Relaxed structures from a DFT study of gaseous TaO2I; name: iododioxotantalum

They can include metastable forms and fragments. An ion may have rearranged or come apart. Learned potentials proposed many of the starting structures.

The neutral form of TaO2I (1 I, 2 O and 1 Ta atoms, singlet), relaxed in ωB97X-D3(BJ):
4
pbc="F F F"
Ta -0.29 0.051 -0.413
O 0.954 -0.831 -1.21
O 0.196 1.701 -0.356
I -0.859 -0.921 1.978

The cation of TaO2I (1 I, 2 O and 1 Ta atoms, charge +1, doublet), relaxed in ωB97X-D3(BJ):
4
pbc="F F F"
Ta -0.598 0.378 0.393
O -0.844 -1.221 -0.193
O -0.484 1.351 -0.992
I 1.926 -0.509 0.792

The anion of TaO2I (1 I, 2 O and 1 Ta atoms, charge -1, doublet), relaxed in ωB97X-D3(BJ):
4
pbc="F F F"
Ta -0.152 0.064 -0.321
O 0.954 -0.859 -1.33
O 0.151 1.793 -0.43
I -0.954 -0.997 2.082
